Relaxed structures: P63/mmc PdTe(0001) on R-3c Ga2O3(0001)

4 cells of PdTe(0001) on 3 of Ga2O3(0001), with [1-210] along [10-10]; the film is strained by +3.5% and +3.5% in the plane and −3.5% along its normal. The learned potential PET-MAD placed the film on the substrate, for up to three pairs of terminations. DFT then relaxed up to 6 Å on each side of the interface, with the rest of the substrate held and the rest of the film rigid, and the same atoms of each slab alone.

The interface (48 Ga, 72 O, 20 Pd and 20 Te atoms), relaxed in r2SCAN+rVV10:
160
Lattice="0 8.6351 0 -7.4782 -4.3175 0 0 0 43.2" pbc="T T F"
Ga -2.493 -1.439 6.566
Ga -4.986 2.878 6.566
Ga 0 2.878 6.566
O -5.712 -1.377 6.7
O -3.431 0.06 6.701
O -5.817 1.317 6.701
O -0.831 1.317 6.701
O -3.219 2.94 6.7
O -5.924 4.377 6.701
O -0.939 4.377 6.701
O -3.324 5.635 6.701
O -0.726 7.258 6.7
Ga -4.987 -2.879 7.59
Ga -2.494 1.438 7.59
Ga -0.001 5.756 7.59
Ga -4.986 0 7.943
Ga -0.001 0 7.943
Ga -2.493 4.318 7.943
O -6.526 -2.884 8.941
O -4.22 -1.541 8.939
O -6.703 0.106 8.94
O -1.718 0.107 8.94
O -4.033 1.434 8.941
O -6.713 2.776 8.939
O -1.727 2.776 8.939
O -4.21 4.424 8.94
O -1.54 5.751 8.941
Ga -2.494 -1.439 9.796
Ga -4.986 2.879 9.796
Ga -0.001 2.879 9.796
Ga -4.986 -2.878 10.359
Ga -2.493 1.44 10.359
Ga 0 5.757 10.359
O -5.966 -1.439 11.19
O -3.249 -0.129 11.19
O -5.742 1.568 11.19
O -0.756 1.568 11.19
O -3.473 2.878 11.19
O -5.742 4.188 11.19
O -0.756 4.188 11.19
O -3.249 5.886 11.19
O -0.98 7.196 11.19
Ga -4.986 0 12.014
Ga 0 0 12.014
Ga -2.493 4.318 12.014
Ga -2.493 -1.439 12.603
Ga -4.986 2.878 12.603
Ga 0 2.878 12.603
O -6.722 -3.008 13.427
O -4.229 -1.31 13.427
O -6.498 0 13.427
O -1.513 0 13.427
O -4.229 1.31 13.427
O -6.722 3.008 13.427
O -1.736 3.008 13.427
O -4.005 4.318 13.427
O -1.736 5.628 13.427
Ga -4.986 -2.878 14.251
Ga -2.493 1.439 14.251
Ga 0 5.757 14.251
Ga -4.986 0 14.84
Ga 0 0 14.84
Ga -2.493 4.318 14.84
O -5.742 -1.568 15.664
O -3.249 0.129 15.664
O -5.966 1.439 15.664
O -0.98 1.439 15.664
O -3.249 2.749 15.664
O -5.742 4.447 15.664
O -0.756 4.447 15.664
O -3.473 5.757 15.664
O -0.756 7.067 15.664
Ga -2.493 -1.439 16.488
Ga -4.986 2.878 16.488
Ga 0 2.878 16.488
Ga -4.986 -2.878 17.077
Ga -2.493 1.439 17.077
Ga 0 5.757 17.077
O -6.726 -2.748 17.894
O -4.01 -1.434 17.895
O -6.721 -0.134 17.899
O -1.735 -0.13 17.893
O -4.232 1.57 17.888
O -6.498 2.882 17.892
O -1.508 2.879 17.892
O -4.224 4.191 17.895
O -1.743 5.883 17.893
Ga -4.986 0.006 18.704
Ga 0.001 0.004 18.701
Ga -2.489 4.311 18.694
Ga -2.507 -1.433 19.299
Ga -4.981 2.885 19.311
Ga 0.001 2.869 19.316
O -3.462 0.012 20.128
O -5.766 1.308 20.103
O -3.237 2.979 20.115
O -5.953 4.337 20.122
O -0.965 4.333 20.14
O -0.765 7.291 20.108
O -5.751 -1.347 20.169
O -0.791 1.334 20.151
O -3.269 5.655 20.153
Ga -7.463 1.452 21.037
Ga -2.522 1.432 21.128
Ga -4.988 5.74 21.132
Ga -2.514 4.324 21.441
Ga -4.991 0.005 21.468
Ga -0.004 8.605 21.453
O -6.695 0.085 22.343
O -1.66 0.119 22.338
O -6.743 2.779 22.322
O -4.168 4.418 22.342
O -6.559 -2.965 22.389
O -4.27 -1.491 22.396
O -4.087 1.386 22.354
O -1.818 2.836 22.408
O -1.547 5.713 22.4
Ga -2.483 -1.406 22.798
Ga -0.051 2.835 22.839
Ga -5.003 2.87 22.881
Pd -0.346 5.071 24.16
Pd -2.819 3.278 24.559
Pd -6.767 -2.995 24.709
Pd -3.938 -1.227 24.767
Te -1.928 1.053 25.505
Te -5.504 3.427 25.523
Te -6.311 -0.554 25.796
Te -2.196 5.733 25.841
Pd -7.106 1.743 27.045
Pd -7.463 -2.541 27.219
Pd -3.244 -0.503 27.233
Pd -3.432 3.744 27.176
Te -4.673 1.56 28.503
Te -0.823 8.063 28.504
Te -4.79 -2.67 28.571
Te -1.101 3.789 28.666
Pd -7.275 -2.766 29.936
Pd -3.536 -0.607 29.936
Pd -7.275 1.552 29.936
Pd -3.536 3.71 29.936
Te -6.029 -0.607 31.312
Te -2.29 1.552 31.312
Te -6.029 3.71 31.312
Te -2.29 5.869 31.312
Pd -7.275 -2.778 32.683
Pd -3.536 -0.619 32.683
Pd -7.275 1.54 32.683
Pd -3.536 3.699 32.683
Te -4.779 1.551 34.108
Te -1.04 3.71 34.108
Te -4.779 5.868 34.108
Te -1.04 8.027 34.108
Pd -7.268 -2.77 35.485
Pd -3.529 -0.611 35.485
Pd -7.268 1.548 35.485
Pd -3.529 3.706 35.485
Te -6.023 -0.612 36.654
Te -2.284 1.547 36.654
Te -6.023 3.706 36.654
Te -2.284 5.864 36.654

The strained slab of P63/mmc PdTe(0001) alone (20 Pd and 20 Te atoms), relaxed in r2SCAN+rVV10:
40
Lattice="0 8.6351 0 -7.4782 -4.3175 0 0 0 25.6" pbc="T T F"
Pd -4.039 -1.536 6.725
Pd -0.224 0.991 6.852
Pd -3.777 3.024 6.852
Te -2.754 0.695 7.277
Te -6.285 3.229 7.662
Te -6.334 -1.171 7.888
Te -2.592 5.274 7.856
Pd -1.498 2.875 8.475
Pd -0.007 5.504 9.118
Pd -6.909 -3.365 9.428
Pd -3.653 -0.768 9.372
Pd -4.216 3.735 9.422
Te -1.071 7.761 10.531
Te -4.972 1.42 10.566
Te -4.775 5.871 10.897
Te -1.089 3.613 10.957
Pd -7.26 -2.755 12.107
Pd -3.521 -0.596 12.107
Pd -7.26 1.563 12.107
Pd -3.521 3.721 12.107
Te -6.013 -0.596 13.484
Te -2.274 1.563 13.484
Te -6.013 3.722 13.484
Te -2.274 5.88 13.484
Pd -7.259 -2.767 14.854
Pd -3.52 -0.608 14.854
Pd -7.259 1.551 14.854
Pd -3.52 3.709 14.854
Te -4.763 1.562 16.279
Te -1.024 3.721 16.279
Te -4.763 5.88 16.279
Te -1.024 8.038 16.279
Pd -7.252 -2.759 17.656
Pd -3.513 -0.6 17.656
Pd -7.252 1.559 17.656
Pd -3.513 3.718 17.656
Te -6.007 -0.601 18.825
Te -2.268 1.558 18.825
Te -6.007 3.717 18.825
Te -2.268 5.875 18.825

The interface (48 Ga, 72 O, 20 Pd and 20 Te atoms), relaxed in r2SCAN+rVV10:
160
Lattice="0 8.6351 0 -7.4782 -4.3175 0 0 0 44.8" pbc="T T F"
Ga -2.493 -1.439 7.006
Ga -4.986 2.878 7.006
Ga 0 2.878 7.006
O -5.712 -1.377 7.14
O -3.431 0.06 7.14
O -5.817 1.317 7.141
O -0.831 1.317 7.141
O -3.219 2.94 7.14
O -5.924 4.377 7.14
O -0.939 4.377 7.14
O -3.324 5.635 7.141
O -0.726 7.258 7.14
Ga -4.987 -2.879 8.029
Ga -2.494 1.438 8.029
Ga -0.001 5.756 8.029
Ga -4.986 0 8.383
Ga -0.001 0 8.383
Ga -2.493 4.318 8.383
O -6.526 -2.884 9.38
O -4.22 -1.541 9.379
O -6.703 0.106 9.379
O -1.718 0.107 9.379
O -4.033 1.434 9.38
O -6.713 2.776 9.379
O -1.727 2.776 9.379
O -4.21 4.424 9.379
O -1.54 5.751 9.38
Ga -2.494 -1.439 10.236
Ga -4.986 2.879 10.236
Ga -0.001 2.879 10.236
Ga -4.986 -2.878 10.799
Ga -2.493 1.44 10.799
Ga 0 5.757 10.799
O -5.966 -1.439 11.63
O -3.249 -0.129 11.63
O -5.742 1.568 11.63
O -0.756 1.568 11.63
O -3.473 2.878 11.63
O -5.742 4.188 11.63
O -0.756 4.188 11.63
O -3.249 5.886 11.63
O -0.98 7.196 11.63
Ga -4.986 0 12.454
Ga 0 0 12.454
Ga -2.493 4.318 12.454
Ga -2.493 -1.439 13.043
Ga -4.986 2.878 13.043
Ga 0 2.878 13.043
O -6.722 -3.008 13.867
O -4.229 -1.31 13.867
O -6.498 0 13.867
O -1.513 0 13.867
O -4.229 1.31 13.867
O -6.722 3.008 13.867
O -1.736 3.008 13.867
O -4.005 4.318 13.867
O -1.736 5.628 13.867
Ga -4.986 -2.878 14.691
Ga -2.493 1.439 14.691
Ga 0 5.757 14.691
Ga -4.986 0 15.28
Ga 0 0 15.28
Ga -2.493 4.318 15.28
O -5.742 -1.568 16.104
O -3.249 0.129 16.104
O -5.966 1.439 16.104
O -0.98 1.439 16.104
O -3.249 2.749 16.104
O -5.742 4.447 16.104
O -0.756 4.447 16.104
O -3.473 5.757 16.104
O -0.756 7.067 16.104
Ga -2.493 -1.439 16.928
Ga -4.986 2.878 16.928
Ga 0 2.878 16.928
Ga -4.986 -2.878 17.517
Ga -2.493 1.439 17.517
Ga 0 5.757 17.517
O -6.726 -2.751 18.327
O -4.01 -1.427 18.337
O -6.722 -0.131 18.33
O -1.732 -0.132 18.329
O -4.228 1.562 18.339
O -6.501 2.882 18.33
O -1.513 2.879 18.332
O -4.216 4.191 18.339
O -1.747 5.879 18.33
Ga -7.476 -4.316 19.144
Ga -5 0.004 19.163
Ga -2.482 4.311 19.161
Ga -7.473 -1.445 19.744
Ga -2.505 -1.438 19.708
Ga -4.98 2.882 19.742
O -5.739 -1.335 20.574
O -3.428 -0.001 20.621
O -5.753 1.319 20.555
O -0.789 1.324 20.568
O -3.244 2.982 20.584
O -5.941 4.336 20.55
O -0.964 4.322 20.569
O -3.271 5.666 20.614
O -0.79 7.289 20.576
Ga -7.475 1.424 21.54
Ga -4.997 -2.883 21.579
Ga -2.488 1.457 21.589
Ga -4.992 0.014 21.927
Ga 0.001 0.012 21.886
Ga -2.491 4.29 21.931
O -6.761 2.812 22.723
O -6.545 -2.951 22.793
Ga -2.503 -1.445 22.829
O -6.658 0.132 22.786
O -1.655 0.122 22.829
O -4.057 1.4 22.832
O -1.735 2.814 22.846
O -4.156 4.421 22.821
O -1.558 5.684 22.822
O -4.28 -1.491 22.851
Ga -7.443 -1.439 23.171
Ga -5.018 2.884 23.175
Te -2.673 0.776 25.691
Te -6.18 2.955 25.732
Te -2.654 5.14 25.71
Te -6.471 -1.388 25.804
Pd -1.381 7.29 26.819
Pd -5.103 0.768 26.897
Pd -1.495 2.964 26.886
Pd -5.075 5.138 26.9
Te -3.888 -1.391 28.286
Te -0.251 0.786 28.31
Te -3.969 2.924 28.301
Te -0.235 5.086 28.306
Pd -1.447 7.246 29.649
Pd -5.25 0.73 29.683
Pd -1.478 2.929 29.68
Pd -5.254 5.105 29.676
Te -6.527 -1.493 31.06
Te -2.788 0.666 31.06
Te -6.527 2.825 31.06
Te -2.788 4.984 31.06
Pd -5.281 0.666 32.437
Pd -1.542 2.825 32.437
Pd -5.281 4.984 32.437
Pd -1.542 7.142 32.437
Te -4.033 -1.494 33.837
Te -0.294 0.665 33.837
Te -4.033 2.823 33.837
Te -0.294 4.982 33.837
Pd -5.274 0.665 35.123
Pd -1.535 2.824 35.123
Pd -5.274 4.983 35.123
Pd -1.535 7.141 35.123
Te -6.537 -1.512 36.863
Te -2.797 0.647 36.863
Te -6.537 2.806 36.863
Te -2.797 4.965 36.863
Pd -5.291 0.644 37.759
Pd -1.552 2.802 37.759
Pd -5.291 4.961 37.759
Pd -1.552 7.12 37.759

The strained slab of P63/mmc PdTe(0001) alone (20 Pd and 20 Te atoms), relaxed in r2SCAN+rVV10:
40
Lattice="0 8.6351 0 -7.4782 -4.3175 0 0 0 25.6" pbc="T T F"
Te -6.389 -1.282 6.795
Te -2.65 0.877 6.795
Te -6.389 3.036 6.795
Te -2.65 5.195 6.795
Pd -5.139 0.885 7.938
Pd -1.399 3.043 7.938
Pd -5.138 5.202 7.938
Pd -1.399 7.361 7.938
Te -3.906 -1.308 9.355
Te -0.167 0.851 9.355
Te -3.906 3.01 9.355
Te -0.167 5.169 9.355
Pd -5.153 0.847 10.733
Pd -1.413 3.006 10.733
Pd -5.152 5.165 10.733
Pd -1.413 7.324 10.733
Te -6.436 -1.375 12.116
Te -2.696 0.784 12.116
Te -6.436 2.943 12.116
Te -2.696 5.101 12.116
Pd -5.189 0.784 13.492
Pd -1.45 2.943 13.492
Pd -5.189 5.101 13.492
Pd -1.45 7.26 13.492
Te -3.941 -1.376 14.893
Te -0.202 0.782 14.893
Te -3.941 2.941 14.893
Te -0.202 5.1 14.893
Pd -5.183 0.783 16.178
Pd -1.444 2.942 16.178
Pd -5.183 5.1 16.178
Pd -1.444 7.259 16.178
Te -6.445 -1.394 17.919
Te -2.706 0.765 17.919
Te -6.445 2.924 17.919
Te -2.706 5.083 17.919
Pd -5.2 0.761 18.815
Pd -1.46 2.92 18.815
Pd -5.2 5.079 18.815
Pd -1.46 7.238 18.815
